Relaxed structures: Pm-3m VIr3(110) on Fm-3m CoSi2(110)

1 cell of VIr3(110) on 1 of CoSi2(110), with [001] along [1-10]; the film is strained by −1.2% and −1.2% in the plane and +0.7% along its normal. The learned potential PET-MAD placed the film on the substrate, for up to three pairs of terminations. DFT then relaxed up to 6 Å on each side of the interface, with the rest of the substrate held and the rest of the film rigid, and the same atoms of each slab alone.

The interface (7 Co, 15 Ir, 14 Si and 5 V atoms), relaxed in r2SCAN+rVV10:
41
Lattice="3.7533 0 0 0 5.3079 0 0 0 38.4" pbc="T T F"
Co 3.749 0.003 6.633
Si 1.874 1.279 6.702
Si 1.873 4.032 6.697
Si 0 1.322 8.476
Co 1.876 2.656 8.502
Si 0 3.993 8.476
Co 3.751 0.001 10.344
Si 1.876 1.327 10.376
Si 1.876 3.986 10.378
Si 0 1.327 12.227
Co 1.877 2.654 12.227
Si 0 3.981 12.227
Co 0.001 0.006 14.113
Si 1.877 1.324 14.093
Si 1.877 4.009 14.075
Co 1.878 2.684 15.939
Si 0.001 1.33 15.973
Si 0.001 4.041 16.006
Si 1.878 1.347 17.74
Si 1.878 3.934 17.773
Co 0.002 0.068 17.935
Ir 1.879 2.541 19.765
Ir 1.879 5.211 19.777
V 0.002 1.23 21.015
Ir 0.002 3.873 21.151
Ir 1.879 5.217 22.447
Ir 1.879 2.568 22.502
V 0.002 3.881 23.722
Ir 0.002 1.22 23.832
Ir 1.879 2.548 25.16
Ir 1.879 5.203 25.157
V 0.002 1.221 26.512
Ir 0.002 3.876 26.512
Ir 1.878 2.548 27.861
Ir 1.879 5.204 27.863
Ir 0.002 1.222 29.22
V 0.005 3.876 29.206
Ir 1.878 2.545 30.631
Ir 1.879 5.207 30.631
V 0.004 1.227 31.704
Ir 0.001 3.874 31.807

The strained slab of Pm-3m VIr3(110) alone (15 Ir and 5 V atoms), relaxed in r2SCAN+rVV10:
20
Lattice="3.7533 0 0 0 5.3079 0 0 0 25.6" pbc="T T F"
Ir 1.879 2.558 6.825
Ir 1.879 5.303 6.826
V 0.002 1.277 7.984
Ir 0.002 3.93 8.09
Ir 1.879 2.61 9.449
Ir 1.879 5.251 9.448
V 0.002 3.93 10.745
Ir 0.002 1.276 10.809
Ir 1.879 2.602 12.126
Ir 1.878 5.257 12.122
V 0.002 1.275 13.477
Ir 0.002 3.93 13.477
Ir 1.878 2.602 14.826
Ir 1.878 5.258 14.828
Ir 0.001 1.276 16.186
V 0.005 3.93 16.171
Ir 1.877 2.598 17.596
Ir 1.878 5.26 17.596
V 0.004 1.28 18.669
Ir 0 3.927 18.772

The interface (7 Co, 15 Ir, 14 Si and 5 V atoms), relaxed in r2SCAN+rVV10:
41
Lattice="3.7533 0 0 0 5.3079 0 0 0 38.4" pbc="T T F"
Co 3.749 0.003 6.655
Si 1.874 1.279 6.724
Si 1.873 4.032 6.719
Si 0 1.322 8.498
Co 1.876 2.656 8.525
Si 0 3.993 8.498
Co 3.751 0.001 10.366
Si 1.876 1.327 10.399
Si 1.876 3.986 10.4
Si 0 1.327 12.249
Co 1.877 2.654 12.249
Si 0 3.981 12.249
Si 1.876 1.322 14.103
Si 1.876 3.984 14.104
Co 3.753 5.307 14.16
Si 3.752 1.298 16.016
Co 1.876 2.652 15.982
Si 3.752 4.007 16.017
Si 1.875 1.332 17.758
Si 1.875 3.962 17.762
Co 3.75 0 18.088
Ir 1.865 2.638 19.719
V 1.868 5.285 19.87
Ir 3.743 1.303 21.03
Ir 3.743 3.946 21.055
Ir 1.866 5.286 22.427
V 1.866 2.63 22.506
Ir 3.742 1.308 23.772
Ir 3.742 3.955 23.773
Ir 1.866 2.632 25.139
V 1.866 5.286 25.139
Ir 3.742 1.306 26.491
Ir 3.743 3.959 26.494
Ir 1.867 5.288 27.818
V 1.868 2.63 27.871
Ir 3.743 1.307 29.169
Ir 3.742 3.957 29.167
Ir 1.868 2.635 30.505
V 1.867 5.285 30.649
Ir 3.744 1.266 31.789
Ir 3.746 4.001 31.788

The strained slab of Pm-3m VIr3(110) alone (15 Ir and 5 V atoms), relaxed in r2SCAN+rVV10:
20
Lattice="3.7533 0 0 0 5.3079 0 0 0 25.6" pbc="T T F"
Ir 1.863 2.615 6.816
V 1.864 5.27 6.939
Ir 3.74 1.28 7.968
Ir 3.74 3.95 7.97
V 1.864 2.616 9.438
Ir 1.863 5.269 9.405
Ir 3.74 1.289 10.765
Ir 3.74 3.942 10.765
Ir 1.863 2.616 12.124
V 1.863 5.269 12.124
Ir 3.74 1.289 13.476
Ir 3.74 3.942 13.479
Ir 1.865 5.271 14.803
V 1.865 2.614 14.856
Ir 3.741 1.29 16.155
Ir 3.74 3.94 16.152
Ir 1.865 2.618 17.49
V 1.865 5.268 17.634
Ir 3.742 1.249 18.774
Ir 3.743 3.985 18.773
